Relaxed surfaces of K4ZnO3 (Cc)

Miller indices refer to the conventional cell with roughly a = 12.4 Å, b = 6.5 Å, c = 9.1 Å, beta = 113.5°. A slab's termination, or an adsorbate's site, needn't be the most stable one. Unless it was free, the lattice is the bulk crystal's, which may come from another functional.

A (010) slab (32 K, 24 O and 8 Zn atoms), relaxed in r2SCAN with the first 32 atoms held:
64
Lattice="9.1581 0 0 -3.783 11.2645 0 0 0 30.4876" pbc="T T F"
O -0.781 6.389 12.137
O -0.832 3.117 12.231
O -1.691 10.671 12.464
K 1.65 1.994 13.021
Zn -0.459 4.74 13.109
K 3.435 8.671 13.223
K 0.849 10.672 13.419
K 5.993 6.528 13.53
K 7.885 0.896 13.796
K 2.74 5.04 13.907
K 5.327 3.039 14.103
Zn -2.35 10.372 14.217
K -0.241 7.626 14.305
O 0.2 5.039 14.862
O -2.723 8.749 15.096
O 1.11 0.757 15.189
O 5.689 0.757 15.298
O 1.856 8.749 15.392
O 4.779 5.039 15.626
K 4.338 7.626 16.182
Zn 2.229 10.372 16.27
K 0.748 3.039 16.385
K 7.319 5.04 16.58
K 3.306 0.896 16.692
K 1.414 6.528 16.957
K 5.428 10.672 17.069
K -1.144 8.671 17.264
Zn 4.121 4.74 17.379
K 6.229 1.994 17.467
O 2.888 10.671 18.023
O 3.748 3.117 18.257
O 3.798 6.389 18.351
K 5.086 2.651 7.939
O 5.292 0.572 9.247
O 5.107 4.641 9.462
K 4.102 7.298 9.64
O 1.758 8.486 10.126
Zn 2.097 10.308 10.178
K 7.51 4.859 10.293
K 3.227 1.056 10.554
K 9.079 0.011 10.941
K 1.504 6.187 10.925
K -0.727 8.651 10.945
K 6.211 2.043 11.138
Zn 4.278 4.605 11.149
O 3.078 10.839 11.812
O 3.913 6.293 11.99
O 3.784 3.048 12.084
O -0.795 3.048 18.404
O -0.666 6.293 18.497
O -1.501 10.839 18.675
K 1.632 2.043 19.349
Zn -0.301 4.605 19.339
K 4.5 0.011 19.547
K 3.852 8.651 19.543
K 6.083 6.187 19.563
K 7.807 1.056 19.934
K 2.931 4.859 20.195
Zn -2.482 10.308 20.31
O -2.821 8.486 20.362
K -0.477 7.298 20.847
O 0.528 4.641 21.025
O 0.713 0.572 21.241
K 0.507 2.651 22.549

A (10-1) slab (48 K, 36 O and 12 Zn atoms), relaxed in r2SCAN with the first 36 atoms held:
96
Lattice="11.8828 0 0 0 12.6455 0 0 0 28.5825" pbc="T T F"
K 8.654 1.448 12.121
K 2.713 1.714 12.121
K 8.654 7.771 12.121
K 2.713 8.036 12.121
K 10.222 4.1 13.34
K 4.281 5.384 13.34
K 10.222 10.422 13.34
K 4.281 11.707 13.34
O 7.628 3.543 13.746
O 1.687 5.941 13.746
O 7.628 9.866 13.746
O 1.687 12.264 13.746
K 11.499 1.141 13.864
K 5.558 2.02 13.864
K 11.499 7.464 13.864
K 5.558 8.343 13.864
O 3.279 3.216 14.247
O 9.221 6.268 14.247
O 3.279 9.539 14.247
O 9.221 12.591 14.247
Zn 1.613 4.188 14.465
Zn 7.554 5.296 14.465
Zn 1.613 10.511 14.465
Zn 7.554 11.619 14.465
O 0.193 3.309 15.336
O 6.135 6.175 15.336
O 0.193 9.632 15.336
O 6.135 12.497 15.336
K 2.337 1.337 15.678
K 8.279 1.825 15.678
K 2.337 7.659 15.678
K 8.279 8.148 15.678
K 4.171 4.609 16.462
K 10.112 4.875 16.462
K 4.171 10.932 16.462
K 10.112 11.198 16.462
K 0.423 4.605 8.464
K 6.362 4.872 8.463
K 8.957 1.638 8.872
K 3.019 7.832 8.875
K 1.256 0.23 8.975
K 7.192 9.249 8.978
O 6.689 2.566 9.463
O 0.746 6.911 9.459
O 1.569 10.108 9.517
O 7.504 12.012 9.514
K 3.987 10.968 9.709
K 9.922 11.151 9.712
Zn 6.265 0.768 9.925
O 1.499 2.702 9.852
K 4.15 3.051 9.868
K 10.094 6.425 9.872
O 7.443 6.775 9.852
Zn 0.328 8.709 9.926
Zn 11.574 2.423 10.436
Zn 5.636 7.052 10.438
O 10.33 3.829 10.483
O 4.393 5.644 10.476
O 11.038 0.616 10.56
O 5.098 8.858 10.569
O 4.767 0.444 11.053
O 10.718 9.036 11.06
K 7.622 4.357 11.207
K 1.676 5.121 11.215
K 6.575 10.83 11.6
K 0.633 11.296 11.594
K 7.14 4.41 17.602
K 1.199 11.398 17.604
K 5.899 0.44 17.816
K 11.84 2.723 17.816
K 5.819 7.405 17.763
K 11.76 8.401 17.762
O 3.281 6.744 18.072
O 9.223 9.063 18.072
O 3.122 0.417 18.249
O 9.063 2.744 18.249
O 11.146 0.169 18.447
O 5.205 2.992 18.448
O 10.695 6.205 18.533
O 4.753 9.602 18.532
Zn 9.435 0.938 18.722
Zn 3.493 2.224 18.723
Zn 9.097 7.285 18.703
Zn 3.155 8.522 18.703
K 1.197 5.747 19.28
O 7.629 6.263 19.265
O 1.688 9.544 19.265
K 7.139 10.06 19.279
O 2.12 3.285 19.476
O 8.062 12.522 19.475
K 4.245 4.998 19.829
K 10.186 10.808 19.828
K 1.133 0.991 20.078
K 7.075 2.171 20.078
K 9.478 4.661 20.058
K 3.537 11.145 20.058
